Relaxed structures: amorphous SiO2/HfO2 with an oxide layer of 50% Ho and 50% Tc

Each slab has the added oxide between SiO2 below and HfO2 above. Learned potentials melted, quenched and relaxed it. DFT then relaxed only its middle, for up to 12 steps.

A slab (Hf24Ho4O116Si24Tc4), relaxed in r2SCAN:
172
Lattice="10.5 0 0 0 10.5 0 0 0 31" pbc="T T F"
O 8.393 4.509 5.333
O 8.244 7.063 5.323
O 7.973 9.884 5.407
O 0.347 5.81 5.544
O 7.394 2.097 5.675
O 5.726 4.216 5.808
O 3.001 4.612 5.837
Si 9.213 5.822 5.859
O 9.852 1.128 6.011
Si 7.237 3.66 6.111
Si 8.248 0.815 6.184
Si 8.273 8.459 6.164
O 0.649 3.451 6.254
Si 1.443 4.853 6.347
O 4.195 2.248 6.444
Si 4.308 3.884 6.531
O 9.821 8.393 6.601
Si 0.405 1.994 6.891
O 1.873 1.411 7.142
O 1.326 9.439 7.411
Si 3.43 1.327 7.532
O 9.158 5.789 7.486
O 7.431 8.527 7.58
O 3.8 10.243 7.636
O 7.784 0.582 7.737
O 7.485 3.846 7.724
O 1.698 5.361 7.878
Si 0.031 8.687 8.004
O 4.382 4.26 8.135
O 3.086 7.684 8.198
O 10.147 2.132 8.287
Si 2.68 9.255 8.259
Si 8.338 4.94 8.582
Si 7.905 9.722 8.618
Si 1.965 6.646 8.817
O 0.535 7.417 8.874
O 9.495 9.501 8.948
O 3.798 1.893 9.004
Si 4.345 3.315 9.488
O 9.521 4.403 9.52
O 7.324 5.779 9.473
Si 9.861 2.843 9.708
O 2.536 9.724 9.822
O 5.859 2.989 9.927
O 7.102 9.88 10.007
O 8.457 2.271 10.294
O 2.462 6.093 10.252
O 0.652 2.79 10.646
O 3.277 3.619 10.719
O 5.093 5.487 10.668
Si 6.706 5.554 10.934
Si 7.043 2.684 10.97
Si 3.763 6.214 11.197
Si 2.227 10.186 11.335
O 4.01 7.82 11.36
Si 2.039 2.816 11.477
Si 7.383 10.408 11.54
O 2.434 1.252 11.57
O 7.162 4.166 11.697
O 0.819 9.499 11.669
O 8.963 0.072 11.778
O 6.657 1.351 11.818
O 7.097 6.84 11.77
O 6.847 9.28 12.588
O 3.251 9.667 12.582
Si 10.017 9.679 12.643
O 3.603 6.022 12.832
O 9.255 8.207 12.789
O 1.831 3.482 12.915
Si 7.653 7.883 12.885
Tc 3.449 7.977 13.211
O 10.499 5.204 13.916
O 1.938 7.752 13.872
O 10.432 10.365 13.987
Si 1.06 4.045 14.258
O 7.396 7.111 14.256
O 4.666 7.913 14.391
Ho 5.663 5.699 14.934
O 5.987 3.285 14.957
O 0.326 2.87 15.13
O 8.132 1.645 15.181
Ho 9.302 6.304 15.272
O 2.072 4.488 15.478
Ho 0.073 0.886 15.844
O 9.504 8.55 15.757
Tc 6.748 2.152 16.032
O 2.169 0.735 16.14
O 7.269 5.612 16.257
O 6.05 0.579 16.407
O 0.971 6.645 16.468
O 4.495 5.573 16.56
O 9.582 4.701 16.771
O 3.246 8.114 16.816
Hf 0.875 3.999 17.073
O 4.689 2.549 17.258
O 7.207 8.753 17.262
O 7.47 2.951 17.375
Tc 8.961 8.691 17.398
O 9.301 10.399 17.635
Hf 3.077 1.282 17.692
O 0.002 2.333 17.709
O 8.999 6.914 17.713
Tc 2.001 7.403 17.658
O 0.619 8.701 17.811
Hf 4.244 4.33 18.003
Hf 7.983 5.024 17.951
O 2.401 3.155 18.349
O 2.481 5.751 18.418
Hf 5.978 10.062 18.364
O 4.112 10.371 18.629
O 6.101 4.681 18.746
O 1.555 0.638 18.983
O 7.002 0.846 19.333
O 0.366 4.526 19.36
O 2.263 8.071 19.386
O 9.162 8.656 19.51
Hf 0.499 2.281 19.679
O 5.876 8.628 19.734
Hf 0.688 9.542 19.77
O 8.086 5.713 19.957
O 4.072 4.48 20.156
O 9.166 2.944 20.382
O 10.005 0.564 20.549
Hf 2.159 5.049 20.548
Hf 7.627 8.069 20.727
Hf 5.924 4.771 20.812
Hf 8.036 1.279 20.918
Hf 9.588 4.884 20.987
Ho 3.933 8.522 21.022
O 1.587 3.171 21.234
O 6.713 2.973 21.284
O 6.169 6.672 21.349
O 2.043 9.818 21.26
O 0.63 6.058 21.43
O 3.036 6.72 21.57
O 7.421 9.817 21.709
O 8.477 7.231 22.354
O 0.224 8.406 22.616
O 10.105 4.14 22.792
O 5.1 4.735 22.907
O 7.731 1.353 23.016
O 10.438 1.457 23.045
O 7.628 4.8 23.026
O 5.168 8.205 23.032
Hf 1.025 10.265 22.982
O 5.118 1.355 23.067
Hf 1.677 6.824 23.233
O 2.346 4.827 23.25
Hf 6.608 3.081 23.403
Hf 6.714 6.615 23.433
Hf 1.276 3.026 23.51
O 2.418 1.169 23.575
Hf 6.515 10.294 23.746
O 2.44 8.772 23.78
Hf 9.289 8.036 24.105
O 7.313 8.563 24.235
Hf 9.2 4.728 24.428
O 0.093 6.461 24.441
O 10.028 9.936 24.543
Hf 9.068 1.415 24.581
Hf 3.894 4.83 24.552
Hf 3.993 1.551 24.714
Hf 4.134 8.177 24.69
O 5.241 3.151 24.943
O 7.962 3.167 24.911
O 8.163 6.402 24.93
O 5.319 6.443 24.952
O 2.864 6.586 24.994
O 10.437 3.084 25.063
O 2.763 3.16 25.115
O 4.695 10.132 25.138
O 7.452 0.472 25.321

A slab (Hf24Ho4O116Si24Tc4), relaxed in r2SCAN:
172
Lattice="10.5 0 0 0 10.5 0 0 0 31" pbc="T T F"
O 4.413 2.258 5.35
O 3.94 5.146 5.4
O 2.058 3.404 5.539
O 4.41 7.723 5.654
O 5.436 10.142 5.741
O 2.868 0.084 5.811
O 1.858 6.798 5.809
Si 3.628 3.621 5.884
O 9.622 7.086 5.858
O 0.536 1.276 6.047
O 7.02 7.79 6.016
Si 4.308 0.776 6.098
Si 3.434 6.524 6.136
O 0.703 9.109 6.228
Si 5.616 8.594 6.305
O 10.113 3.799 6.379
Si 0.883 2.815 6.468
O 7.891 5.193 6.489
Si 0.564 7.515 6.486
Si 1.424 10.497 6.547
Si 8.194 6.815 6.609
O 8.135 2.381 7.2
Si 8.693 3.921 7.153
O 3.928 3.719 7.473
O 4.317 1.161 7.69
O 3.536 6.479 7.746
O 5.439 8.671 7.922
O 1.507 2.741 7.984
O 0.491 7.145 8.082
O 1.609 0.13 8.169
O 6.822 0.281 8.218
O 8.406 7.182 8.19
Si 4.563 2.6 8.427
Si 7.302 1.797 8.484
O 6.127 2.892 8.525
O 8.848 4.271 8.713
Si 1.221 1.483 8.971
Si 9.74 7.282 9.128
Si 6.03 9.64 9.072
O 10.183 1.657 9.292
Si 3.675 6.517 9.343
O 5.267 6.517 9.773
O 9.86 8.768 9.771
O 4.765 10.341 9.924
O 7.814 1.703 10.032
O 4.141 2.462 9.96
O 3.073 5.159 10.046
O 2.904 7.761 10.1
O 7.008 8.981 10.167
O 2.115 1.14 10.294
Si 8.785 4.703 10.266
O 9.661 6.104 10.275
Si 3.757 0.999 10.591
Si 9.304 1.813 10.622
O 7.278 5.029 10.796
O 9.386 3.401 11.118
Si 5.998 5.984 11.131
Si 10.032 9.333 11.285
O 9.761 0.469 11.476
Si 3.212 5.123 11.673
Si 2.391 7.921 11.668
Si 7.241 8.661 11.733
O 0.973 8.783 11.79
O 4.816 5.264 12.003
O 6.564 7.23 12.021
O 8.819 8.629 12.112
O 3.904 0.971 12.168
O 2.289 6.362 12.202
O 2.652 3.779 12.4
O 3.394 8.67 12.638
O 6.641 9.852 12.646
O 0.425 2.682 13.313
Ho 3.358 10.364 13.799
Si 6.906 0.294 13.927
O 7.825 1.559 13.857
Tc 1.904 3.261 14.037
O 9.76 4.942 14.423
O 3.04 2.068 14.519
O 5.398 0.383 14.646
O 2.1 4.752 14.787
Ho 9.268 2.768 14.939
O 8.465 7.196 15.158
O 7.398 9.833 15.235
O 1.415 9.877 15.516
O 0.847 2.715 15.711
O 4.171 9.085 15.692
Tc 9.189 5.844 15.802
O 7.942 4.328 15.857
Tc 5.771 9.533 16.101
O 0.283 6.301 16.446
O 6.394 7.976 16.616
O 9.302 2.639 17.222
Tc 1.216 9.787 17.231
O 10.032 9.931 17.548
O 5.71 10.476 17.503
O 2.5 4.088 17.608
O 8.527 5.815 17.626
O 1.949 8.232 17.585
O 1.988 0.762 17.697
Hf 0.802 2.868 17.76
O 5.904 5.224 17.781
O 5.931 2.749 17.872
Hf 7.651 3.713 17.904
Hf 1.626 6.058 18.12
Hf 6.677 6.921 18.314
Hf 4.349 4.125 18.506
O 0.22 4.634 18.661
O 3.404 6.058 18.941
O 5.301 7.761 19.372
Ho 5.985 1.152 19.502
O 0.534 2.039 19.545
O 7.948 2.09 19.494
O 4.082 2.365 19.542
O 0.614 6.935 19.598
O 8.136 7.37 19.606
O 7.714 4.616 19.791
O 0.964 9.651 19.816
Ho 9.559 0.358 19.929
Hf 9.453 5.778 19.985
O 7.263 10.005 20.225
O 4.906 4.749 20.482
Hf 4.323 6.703 20.765
O 2.34 4.269 21.027
Hf 0.746 8.285 21.173
Hf 0.863 3.008 21.288
Hf 7.978 3.118 21.257
O 9.72 4.292 21.321
Hf 7.753 8.419 21.302
Hf 3.977 3.127 21.372
O 9.518 9.419 21.495
O 6.045 2.185 21.557
O 2.578 7.295 21.637
O 9.469 1.777 21.728
O 9.522 6.949 21.704
O 2.474 1.805 21.82
O 6.087 7.113 21.776
O 0.776 3.049 23.404
O 4.277 3.046 23.402
O 7.778 3.046 23.402
O 0.776 8.299 23.412
O 4.276 8.297 23.407
O 7.781 8.296 23.41
O 0.779 0.522 23.602
O 4.279 0.521 23.599
O 7.782 0.52 23.602
O 0.779 5.773 23.604
O 4.277 5.773 23.603
O 7.78 5.771 23.602
Hf 2.529 1.636 23.887
Hf 6.031 1.634 23.887
Hf 9.53 1.636 23.889
Hf 2.528 6.888 23.895
Hf 6.03 6.885 23.893
Hf 9.529 6.887 23.896
Hf 0.778 4.299 24.99
Hf 4.278 4.297 24.988
Hf 7.779 4.297 24.988
Hf 7.781 9.549 24.993
Hf 0.779 9.552 24.994
Hf 4.279 9.55 24.991
O 2.528 0.198 25.414
O 6.03 0.198 25.414
O 9.531 0.196 25.418
O 2.531 3.005 25.358
O 6.029 3.005 25.356
O 9.526 3.004 25.361
O 2.527 5.446 25.418
O 6.029 5.446 25.416
O 9.529 5.445 25.418
O 2.534 8.256 25.367
O 6.026 8.257 25.362
O 9.527 8.254 25.37

A slab (Hf24Ho4O116Si24Tc4), relaxed in r2SCAN:
172
Lattice="10.5 0 0 0 10.5 0 0 0 31" pbc="T T F"
O 0.461 9.756 5.28
O 0.655 1.933 5.386
O 9.621 7.134 5.475
O 3.019 0.403 5.713
O 9.746 4.379 5.779
Si 1.363 0.512 5.889
Si 9.87 8.713 5.974
O 8.379 9.39 5.964
Si 10.28 2.947 6.37
Si 9.252 5.818 6.423
O 5.738 10.232 6.393
O 7.651 5.815 6.829
O 3.642 8.702 6.831
Si 4.124 10.233 6.77
O 8.962 2.128 6.908
O 4.944 6.432 6.907
Si 7.14 9.61 7.021
O 2.16 6.698 7.37
O 0.056 8.493 7.427
O 1.25 0.537 7.506
Si 3.674 7.267 7.542
Si 6.43 6.566 7.621
O 0.745 3.134 7.686
O 6.796 8.162 7.684
O 10.139 5.967 7.779
Si 0.728 7.141 8.022
O 7.773 0.113 8.134
O 4.055 0.388 8.264
Si 8.644 1.46 8.36
Si 0.999 1.764 8.543
O 6.143 5.999 9.143
O 3.961 7.389 9.137
O 10.051 1.36 9.189
O 7.62 2.324 9.267
O 2.293 1.988 9.445
Si 3.791 1.376 9.517
O 4.962 2.518 9.491
O 0.966 7.299 9.601
Si 5.009 6.633 10.116
Si 6.393 2.549 10.266
O 8.391 8.178 10.447
O 6.687 3.978 10.935
O 4.158 5.488 10.876
O 3.867 0.693 10.978
Si 0.869 7.488 11.193
O 5.82 7.603 11.153
O 9.348 4.102 11.362
O 1.628 4.59 11.416
O 0.201 8.917 11.528
Si 9.099 9.237 11.543
O 6.216 1.538 11.564
Si 7.389 7.505 11.585
O 8.779 0.256 11.765
O 2.32 7.105 11.849
Si 2.896 5.565 11.874
O 10.362 6.423 11.907
Si 7.842 4.424 11.952
Si 0.13 4.835 11.991
O 7.662 6.017 12.11
Si 4.717 1.211 12.262
O 1.523 0.909 12.545
O 7.988 8.554 12.727
O 4.117 2.575 12.954
O 5.056 0.056 13.299
O 3.372 5.086 13.329
O 7.74 3.664 13.362
Ho 7.34 0.211 13.455
O 0.118 4.425 13.606
Tc 1.246 0.47 14.141
Si 4.034 3.793 14.073
O 0.293 9.585 14.183
O 6.327 1.83 14.635
O 5.507 4.254 14.616
Si 6.868 3.347 14.729
O 0.428 1.794 14.935
O 2.753 0.178 14.954
Tc 0.227 5.271 15.227
O 1.56 6.281 15.191
O 6.553 9.465 15.188
O 3.104 3.398 15.331
O 8.527 0.524 15.478
O 9.37 6.223 15.485
Ho 4.925 0.415 15.622
O 7.909 3.496 15.946
Si 7.582 9.962 16.331
Ho 9.446 2.167 16.507
O 0.37 4.099 16.497
O 8.597 8.892 17.001
O 0.782 9.521 17.088
O 4.66 1.947 17.202
O 3.551 9.641 17.238
O 6.593 0.197 17.412
Hf 3.148 3.176 17.35
O 2.048 7.297 17.445
O 5.632 4.576 17.815
O 1.905 1.859 18.028
Tc 2.199 8.931 17.95
O 9.267 0.876 18.31
O 2.788 4.95 18.275
O 5.56 7.23 18.446
O 7.946 5.836 18.457
Hf 9.631 9.403 18.547
Tc 6.199 5.752 18.892
Ho 5.683 1.427 19.043
Hf 1.99 6.207 19.447
O 1.3 10.016 19.356
O 3.061 8.142 19.531
O 0.215 5.241 19.599
O 0.25 7.807 19.576
O 8.135 8.332 19.569
O 3.814 2.729 19.665
O 7.48 2.98 19.706
O 4.101 0.173 20.005
Hf 2.25 1.372 20.001
O 0.331 2.358 20.133
Hf 9.122 6.497 20.129
Hf 8.888 1.556 20.182
O 4.967 5.23 20.258
O 7.122 0.427 20.538
O 7.175 5.919 20.698
O 9.545 10.22 20.773
O 2.257 5.137 21.142
Hf 3.925 3.883 21.308
Hf 0.477 3.987 21.302
Hf 7.522 9.148 21.273
Hf 3.77 9.164 21.263
Hf 7.44 4.044 21.432
Hf 0.642 9.081 21.361
O 9.283 5.106 21.619
O 2.114 10.442 21.64
O 5.66 8.422 21.671
O 2.241 2.67 21.8
O 9.245 7.878 21.844
O 9.027 2.671 21.887
O 5.699 2.97 21.865
O 2.189 7.847 21.856
O 0.44 3.902 23.487
O 3.937 3.903 23.484
O 7.439 3.904 23.485
O 0.443 9.155 23.481
O 3.94 9.153 23.482
O 7.443 9.155 23.481
O 0.439 1.375 23.681
O 3.939 1.376 23.677
O 7.441 1.378 23.679
O 0.437 6.627 23.681
O 3.94 6.627 23.68
O 7.438 6.626 23.679
Hf 2.189 2.49 23.969
Hf 5.69 2.491 23.966
Hf 9.191 2.492 23.97
Hf 2.189 7.74 23.965
Hf 5.689 7.742 23.966
Hf 9.187 7.74 23.967
Hf 0.438 5.154 25.071
Hf 3.939 5.154 25.069
Hf 7.437 5.154 25.069
Hf 0.439 10.402 25.068
Hf 3.939 10.405 25.067
Hf 7.44 10.405 25.067
O 2.189 3.859 25.442
O 5.689 3.858 25.439
O 9.19 3.86 25.442
O 2.189 9.109 25.436
O 5.691 9.11 25.437
O 9.19 9.109 25.438
O 2.19 1.05 25.494
O 5.689 1.05 25.491
O 9.189 1.051 25.496
O 2.189 6.3 25.492
O 5.689 6.3 25.494
O 9.185 6.3 25.495

A slab (Hf24Ho4O116Si24Tc4), relaxed in r2SCAN:
172
Lattice="10.5 0 0 0 10.5 0 0 0 31" pbc="T T F"
O 3.448 8.718 5.239
O 0.634 7.739 5.394
O 6.03 9.548 5.369
O 8.596 8.468 5.727
O 4.009 0.845 5.835
O 7.993 0.663 6
Si 2.166 7.961 5.965
Si 4.506 9.771 5.95
O 9.42 3.087 6.119
Si 7.485 9.611 6.142
O 9.349 5.873 6.21
O 2.666 6.396 6.191
O 3.148 3.468 6.303
Si 9.773 7.464 6.283
O 10.472 0.589 6.385
Si 9.185 1.55 6.678
Si 3.411 1.947 6.898
Si 9.834 4.478 6.924
Si 2.521 4.906 6.899
O 0.948 4.583 7.073
O 1.863 9.152 7.079
Si 1.078 0.036 7.441
O 4.611 9.432 7.548
O 2.069 1.305 7.556
O 7.209 9.273 7.705
O 10.144 7.732 7.86
O 4.399 2.02 8.195
O 8.902 1.745 8.279
O 3.348 5.159 8.256
O 9.188 4.302 8.413
Si 5.838 8.989 8.503
O 0.243 10.16 8.78
O 5.655 7.423 8.891
Si 10.393 8.621 9.195
Si 9.061 2.972 9.364
Si 3.982 1.997 9.759
Si 3.442 4.948 9.844
O 5.992 9.773 9.902
O 9.055 8.204 10.036
O 10.437 2.826 10.238
O 3.283 3.392 10.172
O 7.464 6.098 10.236
O 1.134 8.284 10.198
O 2.93 0.868 10.292
Si 5.944 6.65 10.28
O 4.854 5.487 10.437
O 7.86 3.055 10.454
O 2.219 5.705 10.529
O 5.322 1.821 10.624
O 10.088 5.861 10.767
Si 8.785 6.793 10.824
Si 6.279 9.324 11.434
O 5.873 7.737 11.519
Si 1.002 5.714 11.571
Si 1.212 8.582 11.806
Si 2.534 0.795 11.883
Si 0.196 2.842 11.853
O 7.769 9.625 11.97
Si 7.758 3.144 12.114
Si 5.3 1.368 12.182
O 1.186 1.617 12.23
O 2.343 9.689 12.172
O 0.886 4.272 12.312
O 10.34 9.266 12.303
O 8.579 7.232 12.402
O 5.381 10.254 12.374
O 1.302 7.072 12.468
O 9.262 2.649 12.591
O 3.749 1.552 12.71
O 6.61 2.119 12.748
O 7.449 4.593 12.673
Si 8.882 8.825 12.83
Ho 7.58 5.996 14.288
O 8.788 8.835 14.394
O 2.987 9.53 15.021
O 9.505 5.949 15.099
O 10.361 2.344 15.348
O 4.093 7.145 15.696
O 7.32 4.346 15.81
O 7.314 7.33 16.091
O 1.358 7.575 16.122
Ho 9.536 7.915 16.138
Tc 2.932 8.286 16.133
O 8.031 0.566 16.258
O 0.241 10.136 16.295
Ho 9.422 4.321 16.437
Tc 0.604 1.305 16.508
O 2.279 1.536 16.524
O 1.372 4.517 16.564
O 4.226 4.127 16.701
O 5.737 1.711 17.167
O 6.082 9.435 17.326
Tc 6.889 0.441 17.472
Hf 6.353 3.857 17.482
Tc 2.782 4.592 17.535
O 3.269 8.969 17.738
O 9.043 6.04 17.854
O 10.486 1.892 18.005
Hf 7.07 7.356 17.992
O 8.171 3.192 18.104
O 2.938 6.154 18.135
O 8.687 8.761 18.134
O 6.209 5.622 18.197
O 2.551 3.541 18.894
O 7.692 0.681 19.017
O 5.549 7.947 19.443
O 5.5 3.39 19.461
O 0.009 3.953 19.643
O 5.203 0.335 19.695
Hf 3.946 9.221 19.667
Hf 9.06 2.395 19.81
Hf 9.393 5.692 19.788
O 0.109 7.42 19.79
O 2.503 0.205 19.932
O 10.02 0.427 19.979
Ho 3.843 2.024 19.95
Hf 9.281 9.018 20.025
O 7.965 7.109 20.18
O 8.103 4.331 20.524
O 2.881 8.234 20.904
O 2.362 5.497 21.148
O 7.616 2.021 21.194
Hf 6.335 3.825 21.214
Hf 6.435 0.421 21.311
Hf 1.056 0.582 21.284
Hf 1.203 3.949 21.328
Hf 6.314 7.549 21.265
O 7.7 9.344 21.251
O 2.308 2.295 21.422
Hf 1.356 7.201 21.372
O 10.299 2.254 21.724
O 5.574 5.696 21.687
O 0.159 9.161 21.747
O 5.114 2.133 21.79
O 10.323 5.645 21.779
O 5.144 9.208 21.772
O 1.079 0.429 23.422
O 6.33 0.424 23.424
O 1.077 3.938 23.423
O 6.327 3.928 23.424
O 1.08 7.426 23.418
O 6.329 7.43 23.421
O 3.804 0.426 23.614
O 9.055 0.432 23.617
O 3.802 3.927 23.617
O 9.05 3.932 23.614
O 3.804 7.427 23.614
O 9.053 7.43 23.611
Hf 4.918 2.176 23.908
Hf 10.168 2.183 23.907
Hf 4.919 5.678 23.907
Hf 10.171 5.681 23.904
Hf 4.922 9.176 23.907
Hf 10.171 9.178 23.902
Hf 2.335 0.426 25.005
Hf 7.585 0.427 25.006
Hf 2.334 3.929 25.006
Hf 7.584 3.929 25.007
Hf 2.335 7.426 25.003
Hf 7.587 7.427 25.005
O 1.041 2.184 25.376
O 3.481 2.175 25.43
O 6.291 2.178 25.377
O 8.732 2.18 25.432
O 1.042 5.684 25.38
O 3.484 5.677 25.431
O 6.293 5.681 25.377
O 8.735 5.679 25.43
O 1.043 9.178 25.374
O 3.484 9.176 25.431
O 6.294 9.179 25.381
O 8.735 9.177 25.427

A slab (Hf24Ho4O116Si24Tc4), relaxed in r2SCAN:
172
Lattice="10.5 0 0 0 10.5 0 0 0 31" pbc="T T F"
O 0.962 0.732 5.404
O 6.463 9.793 5.35
O 8.982 10.395 5.411
O 3.79 0.089 5.632
O 8.366 7.775 5.588
O 9.45 2.54 5.652
O 7.145 3.904 5.731
Si 7.912 9.303 5.929
Si 9.97 1.032 6.012
O 9.337 5.275 5.961
O 4.889 5.607 6.034
O 4.597 8.189 6.079
Si 5.062 9.721 6.189
Si 2.286 0.317 6.268
O 4.737 3.018 6.274
Si 8.681 3.822 6.299
Si 5.747 4.28 6.466
Si 9.066 6.73 6.643
Si 4.341 6.861 6.939
O 0.046 7.358 6.973
O 1.889 9.407 6.98
O 2.49 1.681 7.142
O 2.732 6.909 7.285
Si 3.699 2.698 7.464
Si 1.471 7.931 7.537
O 9.979 0.842 7.628
O 7.829 9.237 7.563
O 5.452 10.163 7.728
O 8.748 3.639 7.919
O 8.011 6.479 7.903
O 3.157 4.156 8.005
O 6.177 4.528 8.017
O 5.326 6.929 8.249
O 0.675 4.201 8.643
Si 6.609 5.971 8.624
Si 6.807 9.943 8.618
O 4.516 2.015 8.683
O 7.726 0.72 9.077
Si 9.358 0.791 9.131
O 1.275 8.158 9.126
Si 9.735 3.706 9.189
Si 2.144 4.208 9.252
O 9.766 2.212 9.833
O 9.967 9.989 9.922
O 6.419 9.208 10.028
Si 3.8 2.051 10.12
O 2.37 2.841 10.089
O 9.381 4.89 10.233
O 6.761 5.888 10.206
O 2.391 5.454 10.274
Si 0.459 8.768 10.375
O 3.418 0.554 10.501
O 4.818 2.96 10.965
O 10.137 7.478 11
Si 9.755 5.937 11.411
O 4.12 8.751 11.357
O 1.538 9.38 11.442
Si 5.729 8.983 11.505
Si 3.049 9.949 11.621
Si 6.794 6.055 11.812
O 7.846 2.67 11.941
Si 2.205 5.378 11.881
O 6.307 7.58 12.136
O 0.584 5.286 12.19
O 8.375 5.949 12.294
Si 4.764 3.634 12.43
O 3.254 4.337 12.544
O 5.856 4.879 12.483
O 5.868 10.287 12.499
O 2.585 6.824 12.603
O 3.362 0.177 13.044
O 5.025 2.323 13.368
Tc 8.461 2.533 13.505
O 10.176 2.808 13.49
Si 4.872 0.657 13.557
O 8.131 1.005 14.133
Tc 2.847 6.917 14.411
O 7.817 3.825 14.545
O 0.195 10.073 14.7
O 4.319 6.259 14.8
O 2.847 8.517 14.862
O 2.473 3.268 15.034
O 5.137 0.317 15.082
O 1.519 6.069 15.111
Ho 0.56 3.913 15.396
O 5.351 3.698 16.042
Tc 0.301 0.085 16.301
O 10.275 1.876 16.251
Hf 7.158 4.097 16.515
Hf 3.477 3.507 16.653
O 1.884 10.213 16.823
O 9.275 4.376 16.945
Ho 4.87 0.009 17.175
O 9.671 9.667 17.173
O 1.472 4.072 17.322
O 5.092 8.393 17.295
O 3.574 1.691 17.446
O 3.647 5.511 17.352
O 7.46 2.506 17.67
O 6.886 5.733 17.667
Hf 9.75 2.594 18.23
Hf 5.07 6.73 18.164
O 0.649 1.32 18.631
Ho 8.976 5.731 18.727
Hf 2.051 5.344 18.83
O 6 1.051 19.045
O 0.416 6.699 19.142
O 3.296 3.697 19.264
O 3.335 6.903 19.31
Ho 2.574 1.5 19.359
O 0.072 4.087 19.445
O 8.684 1.265 19.476
Tc 6.979 2.47 19.649
O 8.189 3.813 19.579
O 3.938 10.34 19.622
O 5.701 3.562 20.042
O 5.752 7.167 20.113
O 8.507 7.178 20.348
Hf 5.248 0.218 20.993
O 2.06 5.241 20.987
Hf 0.109 7.386 21.033
O 7.104 9.658 21.02
Hf 3.698 3.819 21.247
Hf 3.576 7.331 21.225
O 1.847 8.209 21.21
Hf 8.771 0.417 21.314
O 7.069 1.725 21.311
O 2.016 2.625 21.257
Hf 0.45 3.78 21.381
Hf 7.021 7.735 21.437
O 4.505 1.954 21.718
O 9.747 9.178 21.73
O 9.901 2.046 21.8
O 4.53 5.585 21.875
O 10.088 5.604 21.865
O 4.744 8.924 21.851
O 8.459 7.326 23.448
O 3.204 0.327 23.464
O 8.457 0.333 23.45
O 3.205 3.816 23.471
O 8.457 3.828 23.45
O 3.207 7.314 23.464
O 5.728 0.328 23.648
O 5.731 7.325 23.644
O 0.482 0.329 23.66
O 0.483 3.827 23.663
O 5.73 3.826 23.654
O 0.485 7.329 23.655
Hf 4.61 2.076 23.95
Hf 9.866 2.079 23.942
Hf 4.612 5.574 23.949
Hf 9.868 5.579 23.938
Hf 4.614 9.075 23.941
Hf 9.869 9.078 23.939
Hf 7.198 0.329 25.033
Hf 7.201 3.829 25.035
Hf 1.949 7.324 25.049
Hf 7.201 7.328 25.03
Hf 1.95 0.324 25.051
Hf 1.948 3.823 25.055
O 3.241 2.069 25.428
O 8.488 2.082 25.407
O 3.24 5.573 25.423
O 8.489 5.582 25.402
O 3.241 9.07 25.412
O 8.488 9.079 25.4
O 0.797 2.076 25.479
O 6.049 2.078 25.469
O 0.797 5.579 25.475
O 6.05 5.582 25.469
O 0.798 9.076 25.477
O 6.05 9.078 25.463
